Relaxed structures from a DFT study of the reaction AsH3(g) → AsH2* + H* (dissociative adsorption; AsH2 goes to the Si atom and H to the P atom) at the two atoms of one dimer (bare Si and bare P) on clean Si(001)-2×1

They can include metastable forms and reference structures, such as a clean host or a free molecule. Learned potentials proposed many of the starting structures, and made any amorphous part.

A slab (AsH35PSi111, net moment 1 μB), relaxed in r2SCAN+rVV10 with the first 64 atoms held:
148
Lattice="15.3748 0 0 0 15.3748 0 0 0 25" pbc="T T F"
H 1.922 0.789 6
H 5.766 0.789 6
H 9.609 0.789 6
H 13.453 0.789 6
H 1.922 3.055 6
H 5.766 3.055 6
H 9.609 3.055 6
H 13.453 3.055 6
H 1.922 4.633 6
H 5.766 4.633 6
H 9.609 4.633 6
H 13.453 4.633 6
H 1.922 6.899 6
H 5.766 6.899 6
H 9.609 6.899 6
H 13.453 6.899 6
H 1.922 8.476 6
H 5.766 8.476 6
H 9.609 8.476 6
H 13.453 8.476 6
H 1.922 10.742 6
H 5.766 10.742 6
H 9.609 10.742 6
H 13.453 10.742 6
H 1.922 12.32 6
H 5.766 12.32 6
H 9.609 12.32 6
H 13.453 12.32 6
H 1.922 14.586 6
H 5.766 14.586 6
H 9.609 14.586 6
H 13.453 14.586 6
Si 1.922 1.922 6.968
Si 5.766 1.922 6.968
Si 9.609 1.922 6.968
Si 13.453 1.922 6.968
Si 1.922 5.766 6.968
Si 5.766 5.766 6.968
Si 9.609 5.766 6.968
Si 13.453 5.766 6.968
Si 1.922 9.609 6.968
Si 5.766 9.609 6.968
Si 9.609 9.609 6.968
Si 13.453 9.609 6.968
Si 1.922 13.453 6.968
Si 5.766 13.453 6.968
Si 9.609 13.453 6.968
Si 13.453 13.453 6.968
Si 0 1.922 8.327
Si 3.844 1.922 8.327
Si 7.687 1.922 8.327
Si 11.531 1.922 8.327
Si 0 5.766 8.327
Si 3.844 5.766 8.327
Si 7.687 5.766 8.327
Si 11.531 5.766 8.327
Si 0 9.609 8.327
Si 3.844 9.609 8.327
Si 7.687 9.609 8.327
Si 11.531 9.609 8.327
Si 0 13.453 8.327
Si 3.844 13.453 8.327
Si 7.687 13.453 8.327
Si 11.531 13.453 8.327
Si 3.864 0 9.692
Si 7.637 0 9.694
Si 11.546 0 9.692
Si 15.317 0 9.686
Si 3.896 3.842 9.681
Si 7.666 3.841 9.682
Si 11.587 3.844 9.686
Si 15.349 3.846 9.689
Si 3.854 7.687 9.682
Si 7.626 7.688 9.668
Si 11.57 7.687 9.668
Si 15.325 7.687 9.677
Si 3.895 11.532 9.682
Si 7.665 11.534 9.682
Si 11.587 11.531 9.686
Si 15.349 11.529 9.689
Si 1.944 3.841 10.946
Si 9.627 3.824 10.945
Si 9.593 7.688 10.895
Si 1.943 11.533 10.947
Si 9.627 11.552 10.944
Si 1.896 -0.001 10.951
Si 9.587 0.001 10.973
Si 1.896 7.687 10.952
Si 13.428 0.001 11.145
Si 5.788 3.83 11.132
Si 5.742 7.688 11.122
Si 13.443 7.688 11.129
Si 5.787 11.545 11.133
Si 5.746 0 11.151
Si 13.469 3.849 11.154
Si 13.469 11.526 11.154
Si 9.641 5.773 12.203
Si 9.639 9.603 12.204
Si 1.927 1.923 12.274
Si 9.623 1.924 12.304
Si 1.917 5.762 12.27
Si 1.916 9.612 12.272
Si 1.923 13.451 12.276
Si 9.623 13.452 12.303
Si 5.731 5.766 12.517
Si 5.731 9.609 12.519
Si 5.77 1.924 12.562
Si 13.46 1.922 12.556
Si 13.449 5.785 12.555
Si 13.449 9.59 12.555
Si 5.769 13.451 12.562
Si 13.46 13.453 12.554
Si 7.799 5.735 13.697
Si 7.798 9.642 13.701
Si 0.113 1.814 13.804
Si 7.797 1.81 13.822
Si 3.74 2.028 13.806
Si 11.445 2.035 13.821
Si 3.729 5.651 13.806
Si 11.379 5.769 13.756
Si 0.105 5.867 13.806
Si 0.105 9.504 13.807
Si 11.379 9.608 13.755
Si 3.728 9.723 13.807
Si 3.738 13.346 13.805
Si 11.445 13.342 13.82
Si 0.109 13.558 13.808
Si 7.797 13.566 13.823
Si 2.861 0 14.534
Si 0.987 3.84 14.54
Si 2.86 7.687 14.523
Si 0.982 11.531 14.543
Si 10.584 0.001 14.582
Si 8.738 3.796 14.56
Si 8.746 11.581 14.555
Si 8.689 7.688 14.656
P 10.943 7.689 15.002
Si 10.957 3.922 15.217
Si 10.964 11.457 15.218
Si 0.64 0 15.261
Si 8.349 0.001 15.26
Si 3.215 3.839 15.27
Si 0.645 7.685 15.252
Si 3.212 11.536 15.27
As 8.017 7.653 16.991
H 6.548 7.613 17.292
H 8.512 6.488 17.792
H 8.461 8.805 17.839

A slab (AsH35PSi111, net moment 1 μB), relaxed in r2SCAN+rVV10 with the first 64 atoms held:
148
Lattice="15.3748 0 0 0 15.3748 0 0 0 25" pbc="T T F"
H 1.922 0.789 6
H 5.766 0.789 6
H 9.609 0.789 6
H 13.453 0.789 6
H 1.922 3.055 6
H 5.766 3.055 6
H 9.609 3.055 6
H 13.453 3.055 6
H 1.922 4.633 6
H 5.766 4.633 6
H 9.609 4.633 6
H 13.453 4.633 6
H 1.922 6.899 6
H 5.766 6.899 6
H 9.609 6.899 6
H 13.453 6.899 6
H 1.922 8.476 6
H 5.766 8.476 6
H 9.609 8.476 6
H 13.453 8.476 6
H 1.922 10.742 6
H 5.766 10.742 6
H 9.609 10.742 6
H 13.453 10.742 6
H 1.922 12.32 6
H 5.766 12.32 6
H 9.609 12.32 6
H 13.453 12.32 6
H 1.922 14.586 6
H 5.766 14.586 6
H 9.609 14.586 6
H 13.453 14.586 6
Si 1.922 1.922 6.968
Si 5.766 1.922 6.968
Si 9.609 1.922 6.968
Si 13.453 1.922 6.968
Si 1.922 5.766 6.968
Si 5.766 5.766 6.968
Si 9.609 5.766 6.968
Si 13.453 5.766 6.968
Si 1.922 9.609 6.968
Si 5.766 9.609 6.968
Si 9.609 9.609 6.968
Si 13.453 9.609 6.968
Si 1.922 13.453 6.968
Si 5.766 13.453 6.968
Si 9.609 13.453 6.968
Si 13.453 13.453 6.968
Si 0 1.922 8.327
Si 3.844 1.922 8.327
Si 7.687 1.922 8.327
Si 11.531 1.922 8.327
Si 0 5.766 8.327
Si 3.844 5.766 8.327
Si 7.687 5.766 8.327
Si 11.531 5.766 8.327
Si 0 9.609 8.327
Si 3.844 9.609 8.327
Si 7.687 9.609 8.327
Si 11.531 9.609 8.327
Si 0 13.453 8.327
Si 3.844 13.453 8.327
Si 7.687 13.453 8.327
Si 11.531 13.453 8.327
Si 3.864 0 9.692
Si 7.636 0 9.694
Si 11.546 0 9.692
Si 15.317 0 9.685
Si 3.896 3.842 9.682
Si 7.665 3.841 9.682
Si 11.587 3.844 9.687
Si 15.349 3.846 9.689
Si 3.855 7.687 9.682
Si 7.626 7.687 9.668
Si 11.57 7.687 9.668
Si 15.325 7.687 9.677
Si 3.895 11.532 9.682
Si 7.665 11.534 9.682
Si 11.587 11.531 9.686
Si 15.349 11.529 9.689
Si 1.944 3.842 10.946
Si 9.626 3.824 10.945
Si 9.593 7.688 10.896
Si 1.943 11.533 10.947
Si 9.626 11.551 10.944
Si 1.895 0 10.952
Si 9.587 0 10.972
Si 1.896 7.688 10.952
Si 13.428 0.001 11.144
Si 5.788 3.83 11.133
Si 5.742 7.688 11.123
Si 13.443 7.688 11.129
Si 5.787 11.545 11.133
Si 5.746 0 11.151
Si 13.469 3.849 11.154
Si 13.469 11.526 11.153
Si 9.641 5.773 12.204
Si 9.639 9.603 12.204
Si 1.926 1.923 12.275
Si 9.623 1.923 12.304
Si 1.917 5.763 12.271
Si 1.916 9.612 12.272
Si 1.923 13.451 12.276
Si 9.623 13.451 12.303
Si 5.732 5.766 12.518
Si 5.731 9.608 12.519
Si 5.77 1.924 12.562
Si 13.461 1.922 12.555
Si 13.449 5.785 12.554
Si 13.449 9.59 12.554
Si 5.768 13.451 12.562
Si 13.46 13.453 12.554
Si 7.799 5.733 13.699
Si 7.798 9.641 13.701
Si 0.112 1.815 13.806
Si 7.797 1.809 13.823
Si 3.739 2.029 13.806
Si 11.445 2.033 13.82
Si 3.729 5.651 13.807
Si 11.38 5.769 13.755
Si 0.105 5.868 13.807
Si 0.105 9.505 13.808
Si 11.379 9.608 13.755
Si 3.728 9.724 13.806
Si 3.737 13.347 13.805
Si 11.445 13.341 13.82
Si 0.109 13.558 13.808
Si 7.797 13.565 13.823
Si 2.861 0.001 14.535
Si 0.986 3.841 14.54
Si 2.86 7.688 14.523
Si 0.982 11.532 14.543
Si 10.584 0 14.581
Si 8.741 3.795 14.56
Si 8.746 11.58 14.555
Si 8.69 7.687 14.657
P 10.944 7.689 15.001
Si 10.96 3.92 15.216
Si 10.963 11.456 15.218
Si 0.64 0 15.261
Si 8.349 -0.001 15.26
Si 3.214 3.84 15.27
Si 0.644 7.686 15.252
Si 3.211 11.536 15.27
As 8.034 7.673 16.996
H 6.567 7.641 17.316
H 8.537 6.519 17.808
H 8.49 8.837 17.82

A slab (AsH35PSi111, net moment 1 μB), relaxed in r2SCAN+rVV10 with the first 64 atoms held:
148
Lattice="15.3748 0 0 0 15.3748 0 0 0 25" pbc="T T F"
H 1.922 0.789 6
H 5.766 0.789 6
H 9.609 0.789 6
H 13.453 0.789 6
H 1.922 3.055 6
H 5.766 3.055 6
H 9.609 3.055 6
H 13.453 3.055 6
H 1.922 4.633 6
H 5.766 4.633 6
H 9.609 4.633 6
H 13.453 4.633 6
H 1.922 6.899 6
H 5.766 6.899 6
H 9.609 6.899 6
H 13.453 6.899 6
H 1.922 8.476 6
H 5.766 8.476 6
H 9.609 8.476 6
H 13.453 8.476 6
H 1.922 10.742 6
H 5.766 10.742 6
H 9.609 10.742 6
H 13.453 10.742 6
H 1.922 12.32 6
H 5.766 12.32 6
H 9.609 12.32 6
H 13.453 12.32 6
H 1.922 14.586 6
H 5.766 14.586 6
H 9.609 14.586 6
H 13.453 14.586 6
Si 1.922 1.922 6.968
Si 5.766 1.922 6.968
Si 9.609 1.922 6.968
Si 13.453 1.922 6.968
Si 1.922 5.766 6.968
Si 5.766 5.766 6.968
Si 9.609 5.766 6.968
Si 13.453 5.766 6.968
Si 1.922 9.609 6.968
Si 5.766 9.609 6.968
Si 9.609 9.609 6.968
Si 13.453 9.609 6.968
Si 1.922 13.453 6.968
Si 5.766 13.453 6.968
Si 9.609 13.453 6.968
Si 13.453 13.453 6.968
Si 0 1.922 8.327
Si 3.844 1.922 8.327
Si 7.687 1.922 8.327
Si 11.531 1.922 8.327
Si 0 5.766 8.327
Si 3.844 5.766 8.327
Si 7.687 5.766 8.327
Si 11.531 5.766 8.327
Si 0 9.609 8.327
Si 3.844 9.609 8.327
Si 7.687 9.609 8.327
Si 11.531 9.609 8.327
Si 0 13.453 8.327
Si 3.844 13.453 8.327
Si 7.687 13.453 8.327
Si 11.531 13.453 8.327
Si 3.864 0 9.688
Si 7.629 0 9.684
Si 11.548 0 9.689
Si 15.313 0 9.683
Si 3.9 3.845 9.688
Si 7.668 3.84 9.684
Si 11.586 3.842 9.685
Si 15.352 3.845 9.692
Si 3.864 7.687 9.683
Si 7.621 7.687 9.667
Si 11.56 7.687 9.672
Si 15.324 7.687 9.674
Si 3.9 11.53 9.688
Si 7.668 11.534 9.684
Si 11.585 11.533 9.685
Si 15.352 11.53 9.692
Si 1.894 0 10.941
Si 9.581 0 10.949
Si 9.631 3.835 10.947
Si 1.898 7.687 10.938
Si 9.582 7.687 10.901
Si 9.631 11.54 10.948
Si 1.945 3.849 10.955
Si 1.945 11.528 10.954
Si 5.745 0 11.147
Si 13.428 0 11.147
Si 5.795 3.841 11.141
Si 13.468 3.845 11.149
Si 5.748 7.687 11.134
Si 13.442 7.687 11.124
Si 5.794 11.532 11.141
Si 13.467 11.529 11.149
Si 9.631 5.779 12.223
Si 9.63 9.596 12.224
Si 1.929 1.919 12.273
Si 9.616 1.918 12.283
Si 1.957 5.777 12.272
Si 1.952 9.599 12.269
Si 1.928 13.457 12.274
Si 9.615 13.457 12.284
Si 5.763 5.767 12.541
Si 13.424 5.782 12.545
Si 5.76 9.606 12.543
Si 13.424 9.593 12.545
Si 5.778 1.922 12.558
Si 13.462 1.922 12.559
Si 5.777 13.453 12.557
Si 13.462 13.453 12.559
Si 7.823 5.806 13.746
Si 7.821 9.566 13.747
Si 0.118 1.804 13.814
Si 7.803 1.805 13.825
Si 3.748 2.024 13.807
Si 11.437 2.038 13.815
Si 3.738 5.71 13.796
Si 0.093 5.804 13.768
Si 11.37 5.798 13.77
Si 0.092 9.569 13.768
Si 11.369 9.576 13.77
Si 3.731 9.665 13.792
Si 11.437 13.338 13.816
Si 3.748 13.35 13.807
Si 0.117 13.569 13.815
Si 7.802 13.569 13.825
Si 2.863 0 14.55
Si 1.037 3.817 14.536
Si 8.732 3.816 14.532
Si 1.036 11.555 14.539
Si 8.73 11.557 14.533
Si 10.551 0 14.567
Si 0.837 7.686 14.949
Si 8.637 7.686 14.945
Si 3.235 7.688 14.983
P 10.952 7.687 15.04
Si 3.252 3.863 15.229
Si 10.941 3.918 15.197
Si 3.253 11.511 15.229
Si 10.94 11.457 15.196
Si 0.637 -0.001 15.278
Si 8.323 -0.001 15.282
H 8.149 7.685 16.352
H 5.483 7.915 16.706
As 4.049 7.847 17.217
H 4.123 6.332 17.352

A slab (AsH35PSi111, net moment 1 μB), relaxed in r2SCAN+rVV10 with the first 64 atoms held:
148
Lattice="15.3748 0 0 0 15.3748 0 0 0 25" pbc="T T F"
H 1.922 0.789 6
H 5.766 0.789 6
H 9.609 0.789 6
H 13.453 0.789 6
H 1.922 3.055 6
H 5.766 3.055 6
H 9.609 3.055 6
H 13.453 3.055 6
H 1.922 4.633 6
H 5.766 4.633 6
H 9.609 4.633 6
H 13.453 4.633 6
H 1.922 6.899 6
H 5.766 6.899 6
H 9.609 6.899 6
H 13.453 6.899 6
H 1.922 8.476 6
H 5.766 8.476 6
H 9.609 8.476 6
H 13.453 8.476 6
H 1.922 10.742 6
H 5.766 10.742 6
H 9.609 10.742 6
H 13.453 10.742 6
H 1.922 12.32 6
H 5.766 12.32 6
H 9.609 12.32 6
H 13.453 12.32 6
H 1.922 14.586 6
H 5.766 14.586 6
H 9.609 14.586 6
H 13.453 14.586 6
Si 1.922 1.922 6.968
Si 5.766 1.922 6.968
Si 9.609 1.922 6.968
Si 13.453 1.922 6.968
Si 1.922 5.766 6.968
Si 5.766 5.766 6.968
Si 9.609 5.766 6.968
Si 13.453 5.766 6.968
Si 1.922 9.609 6.968
Si 5.766 9.609 6.968
Si 9.609 9.609 6.968
Si 13.453 9.609 6.968
Si 1.922 13.453 6.968
Si 5.766 13.453 6.968
Si 9.609 13.453 6.968
Si 13.453 13.453 6.968
Si 0 1.922 8.327
Si 3.844 1.922 8.327
Si 7.687 1.922 8.327
Si 11.531 1.922 8.327
Si 0 5.766 8.327
Si 3.844 5.766 8.327
Si 7.687 5.766 8.327
Si 11.531 5.766 8.327
Si 0 9.609 8.327
Si 3.844 9.609 8.327
Si 7.687 9.609 8.327
Si 11.531 9.609 8.327
Si 0 13.453 8.327
Si 3.844 13.453 8.327
Si 7.687 13.453 8.327
Si 11.531 13.453 8.327
Si 3.865 0 9.69
Si 7.641 0 9.697
Si 11.543 0 9.695
Si 15.313 0 9.685
Si 3.9 3.843 9.681
Si 7.666 3.842 9.683
Si 11.584 3.844 9.687
Si 15.353 3.845 9.687
Si 3.857 7.687 9.681
Si 7.624 7.688 9.67
Si 11.567 7.687 9.667
Si 15.324 7.688 9.676
Si 3.899 11.532 9.681
Si 7.666 11.533 9.682
Si 11.585 11.53 9.686
Si 15.354 11.53 9.687
Si 1.894 0 10.945
Si 1.947 3.842 10.944
Si 9.626 3.827 10.949
Si 1.896 7.688 10.947
Si 9.594 7.687 10.897
Si 1.947 11.534 10.945
Si 9.626 11.547 10.947
Si 9.588 0 10.984
Si 5.746 0 11.149
Si 13.424 0.001 11.146
Si 5.789 3.834 11.135
Si 13.473 3.841 11.146
Si 5.74 7.688 11.128
Si 13.438 7.688 11.127
Si 5.788 11.541 11.135
Si 13.473 11.534 11.145
Si 9.608 5.777 12.208
Si 9.611 9.597 12.207
Si 1.926 1.922 12.272
Si 9.622 1.929 12.312
Si 1.919 5.764 12.268
Si 1.919 9.611 12.268
Si 9.623 13.445 12.309
Si 1.926 13.454 12.273
Si 5.741 5.766 12.526
Si 13.461 5.778 12.542
Si 5.741 9.609 12.526
Si 13.462 9.598 12.542
Si 5.769 1.924 12.559
Si 13.456 1.922 12.559
Si 5.769 13.451 12.558
Si 13.456 13.453 12.557
Si 11.384 5.669 13.723
Si 7.798 5.772 13.721
Si 7.799 9.6 13.72
Si 11.385 9.708 13.723
Si 0.111 1.813 13.803
Si 7.794 1.82 13.822
Si 3.739 2.029 13.805
Si 11.441 2.04 13.827
Si 3.731 5.654 13.807
Si 0.108 5.868 13.806
Si 0.109 9.506 13.806
Si 3.731 9.721 13.806
Si 3.739 13.347 13.805
Si 11.442 13.335 13.825
Si 0.11 13.561 13.804
Si 7.793 13.556 13.822
Si 2.86 0.001 14.54
Si 0.989 3.838 14.54
Si 2.857 7.688 14.533
Si 0.988 11.535 14.54
Si 10.588 0 14.576
Si 8.702 3.813 14.571
Si 8.711 11.562 14.56
P 10.822 7.688 14.748
Si 8.476 7.686 14.922
Si 8.354 -0.001 15.242
Si 0.637 0 15.262
Si 3.214 3.841 15.268
Si 10.933 3.902 15.263
Si 0.635 7.687 15.258
Si 3.214 11.535 15.267
Si 10.937 11.476 15.263
H 11.28 7.689 16.09
H 6.524 7.707 16.942
As 8.009 7.838 17.248
H 8.153 6.335 17.431

A slab (AsH35PSi111, net moment 1 μB), relaxed in r2SCAN+rVV10 with the first 64 atoms held:
148
Lattice="15.3748 0 0 0 15.3748 0 0 0 25" pbc="T T F"
H 1.922 0.789 6
H 5.766 0.789 6
H 9.609 0.789 6
H 13.453 0.789 6
H 1.922 3.055 6
H 5.766 3.055 6
H 9.609 3.055 6
H 13.453 3.055 6
H 1.922 4.633 6
H 5.766 4.633 6
H 9.609 4.633 6
H 13.453 4.633 6
H 1.922 6.899 6
H 5.766 6.899 6
H 9.609 6.899 6
H 13.453 6.899 6
H 1.922 8.476 6
H 5.766 8.476 6
H 9.609 8.476 6
H 13.453 8.476 6
H 1.922 10.742 6
H 5.766 10.742 6
H 9.609 10.742 6
H 13.453 10.742 6
H 1.922 12.32 6
H 5.766 12.32 6
H 9.609 12.32 6
H 13.453 12.32 6
H 1.922 14.586 6
H 5.766 14.586 6
H 9.609 14.586 6
H 13.453 14.586 6
Si 1.922 1.922 6.968
Si 5.766 1.922 6.968
Si 9.609 1.922 6.968
Si 13.453 1.922 6.968
Si 1.922 5.766 6.968
Si 5.766 5.766 6.968
Si 9.609 5.766 6.968
Si 13.453 5.766 6.968
Si 1.922 9.609 6.968
Si 5.766 9.609 6.968
Si 9.609 9.609 6.968
Si 13.453 9.609 6.968
Si 1.922 13.453 6.968
Si 5.766 13.453 6.968
Si 9.609 13.453 6.968
Si 13.453 13.453 6.968
Si 0 1.922 8.327
Si 3.844 1.922 8.327
Si 7.687 1.922 8.327
Si 11.531 1.922 8.327
Si 0 5.766 8.327
Si 3.844 5.766 8.327
Si 7.687 5.766 8.327
Si 11.531 5.766 8.327
Si 0 9.609 8.327
Si 3.844 9.609 8.327
Si 7.687 9.609 8.327
Si 11.531 9.609 8.327
Si 0 13.453 8.327
Si 3.844 13.453 8.327
Si 7.687 13.453 8.327
Si 11.531 13.453 8.327
Si 3.865 0 9.688
Si 7.635 -0.001 9.688
Si 11.552 0.001 9.684
Si 15.311 -0.001 9.684
Si 3.905 3.843 9.682
Si 7.67 3.841 9.684
Si 11.587 3.844 9.687
Si 15.347 3.846 9.691
Si 3.858 7.687 9.687
Si 7.629 7.688 9.674
Si 11.558 7.687 9.678
Si 15.313 7.688 9.681
Si 3.904 11.531 9.679
Si 7.671 11.535 9.68
Si 11.593 11.53 9.682
Si 15.347 11.528 9.69
Si 1.893 -0.001 10.942
Si 1.949 3.844 10.938
Si 9.631 3.838 10.949
Si 1.889 7.688 10.946
Si 9.587 7.693 10.92
Si 1.949 11.53 10.935
Si 9.636 11.545 10.936
Si 9.592 0.001 10.951
Si 5.746 0 11.145
Si 5.795 3.837 11.14
Si 5.744 7.684 11.131
Si 13.433 7.691 11.14
Si 5.793 11.536 11.132
Si 13.424 15.37 11.146
Si 13.468 3.854 11.157
Si 13.469 11.52 11.155
Si 9.633 5.777 12.235
Si 9.646 9.612 12.223
Si 1.924 1.922 12.267
Si 9.615 1.92 12.282
Si 1.918 5.763 12.271
Si 1.918 9.615 12.27
Si 1.925 13.448 12.267
Si 9.631 13.459 12.271
Si 5.758 5.766 12.539
Si 5.761 9.606 12.531
Si 5.775 1.92 12.561
Si 13.45 1.921 12.552
Si 13.433 5.786 12.568
Si 13.423 9.594 12.571
Si 5.78 13.45 12.551
Si 13.44 13.445 12.557
Si 7.829 9.599 13.713
Si 0.106 1.814 13.799
Si 7.803 1.796 13.823
Si 3.739 2.029 13.803
Si 11.43 2.029 13.815
Si 3.738 5.653 13.804
Si 7.809 5.79 13.755
Si 11.37 5.79 13.784
Si 0.099 5.873 13.807
Si 0.096 9.502 13.807
Si 11.362 9.618 13.793
Si 3.742 9.718 13.798
Si 3.746 13.346 13.798
Si 11.427 13.294 13.834
Si 7.832 13.542 13.768
Si 0.105 13.552 13.798
Si 2.85 -0.001 14.531
Si 0.987 3.844 14.538
Si 8.728 3.806 14.546
Si 2.86 7.686 14.531
Si 10.562 15.348 14.549
Si 0.984 11.526 14.551
Si 8.619 11.55 14.76
Si 8.627 7.7 14.863
P 10.919 7.697 15.026
Si 10.938 3.906 15.207
Si 8.332 15.343 15.244
Si 3.214 3.841 15.267
Si 0.642 7.688 15.258
Si 3.227 11.532 15.264
Si 10.962 11.452 15.31
Si 0.628 15.37 15.255
H 5.876 11.543 16.7
As 7.38 11.532 16.844
H 7.583 10.369 17.767
H 7.602 12.682 17.777

A slab (AsH35PSi111, net moment 1 μB), relaxed in r2SCAN+rVV10 with the first 64 atoms held:
148
Lattice="15.3748 0 0 0 15.3748 0 0 0 25" pbc="T T F"
H 1.922 0.789 6
H 5.766 0.789 6
H 9.609 0.789 6
H 13.453 0.789 6
H 1.922 3.055 6
H 5.766 3.055 6
H 9.609 3.055 6
H 13.453 3.055 6
H 1.922 4.633 6
H 5.766 4.633 6
H 9.609 4.633 6
H 13.453 4.633 6
H 1.922 6.899 6
H 5.766 6.899 6
H 9.609 6.899 6
H 13.453 6.899 6
H 1.922 8.476 6
H 5.766 8.476 6
H 9.609 8.476 6
H 13.453 8.476 6
H 1.922 10.742 6
H 5.766 10.742 6
H 9.609 10.742 6
H 13.453 10.742 6
H 1.922 12.32 6
H 5.766 12.32 6
H 9.609 12.32 6
H 13.453 12.32 6
H 1.922 14.586 6
H 5.766 14.586 6
H 9.609 14.586 6
H 13.453 14.586 6
Si 1.922 1.922 6.968
Si 5.766 1.922 6.968
Si 9.609 1.922 6.968
Si 13.453 1.922 6.968
Si 1.922 5.766 6.968
Si 5.766 5.766 6.968
Si 9.609 5.766 6.968
Si 13.453 5.766 6.968
Si 1.922 9.609 6.968
Si 5.766 9.609 6.968
Si 9.609 9.609 6.968
Si 13.453 9.609 6.968
Si 1.922 13.453 6.968
Si 5.766 13.453 6.968
Si 9.609 13.453 6.968
Si 13.453 13.453 6.968
Si 0 1.922 8.327
Si 3.844 1.922 8.327
Si 7.687 1.922 8.327
Si 11.531 1.922 8.327
Si 0 5.766 8.327
Si 3.844 5.766 8.327
Si 7.687 5.766 8.327
Si 11.531 5.766 8.327
Si 0 9.609 8.327
Si 3.844 9.609 8.327
Si 7.687 9.609 8.327
Si 11.531 9.609 8.327
Si 0 13.453 8.327
Si 3.844 13.453 8.327
Si 7.687 13.453 8.327
Si 11.531 13.453 8.327
Si 3.864 -0.001 9.691
Si 7.637 0 9.694
Si 11.546 0 9.692
Si 15.317 0 9.686
Si 3.896 3.843 9.681
Si 7.666 3.841 9.682
Si 11.587 3.844 9.687
Si 15.349 3.846 9.69
Si 3.854 7.687 9.681
Si 7.627 7.688 9.668
Si 11.57 7.687 9.668
Si 15.324 7.687 9.677
Si 3.895 11.532 9.682
Si 7.665 11.534 9.681
Si 11.588 11.531 9.686
Si 15.349 11.529 9.69
Si 1.944 3.842 10.945
Si 9.627 3.824 10.946
Si 9.594 7.689 10.896
Si 1.943 11.532 10.948
Si 9.627 11.553 10.943
Si 9.588 0.002 10.973
Si 1.896 7.687 10.951
Si 1.896 15.373 10.952
Si 5.746 -0.001 11.149
Si 13.427 0.001 11.146
Si 5.788 3.83 11.131
Si 5.742 7.689 11.122
Si 13.443 7.687 11.13
Si 5.787 11.545 11.132
Si 13.469 3.848 11.155
Si 13.469 11.526 11.154
Si 9.64 5.774 12.204
Si 9.64 9.605 12.203
Si 1.932 1.923 12.273
Si 9.623 1.924 12.305
Si 1.917 5.762 12.27
Si 1.915 9.611 12.272
Si 1.924 13.45 12.277
Si 9.623 13.453 12.303
Si 5.731 5.767 12.516
Si 5.732 9.609 12.518
Si 5.77 1.923 12.559
Si 13.459 1.923 12.559
Si 13.448 5.784 12.557
Si 13.449 9.59 12.555
Si 5.769 13.45 12.562
Si 13.458 13.454 12.556
Si 7.797 5.736 13.698
Si 7.799 9.644 13.7
Si 0.116 1.816 13.801
Si 7.796 1.808 13.82
Si 3.743 2.026 13.807
Si 11.442 2.035 13.825
Si 3.73 5.651 13.805
Si 11.377 5.77 13.757
Si 0.106 5.867 13.807
Si 0.105 9.502 13.809
Si 11.379 9.61 13.756
Si 3.728 9.722 13.806
Si 3.74 13.345 13.807
Si 11.443 13.344 13.822
Si 0.109 13.555 13.808
Si 7.797 13.566 13.822
Si 2.869 -0.001 14.542
Si 0.993 3.84 14.538
Si 2.86 7.686 14.523
Si 0.982 11.529 14.545
Si 10.579 0.002 14.587
Si 8.729 3.796 14.561
Si 8.747 11.582 14.557
Si 8.689 7.689 14.656
P 10.942 7.69 15.003
Si 10.947 3.924 15.218
Si 10.965 11.458 15.221
Si 0.644 0.001 15.253
Si 8.34 0 15.264
Si 3.22 3.839 15.27
Si 0.645 7.684 15.256
Si 3.212 11.534 15.27
As 8.022 7.687 16.993
H 6.553 7.702 17.3
H 8.482 6.52 17.81
H 8.507 8.839 17.819
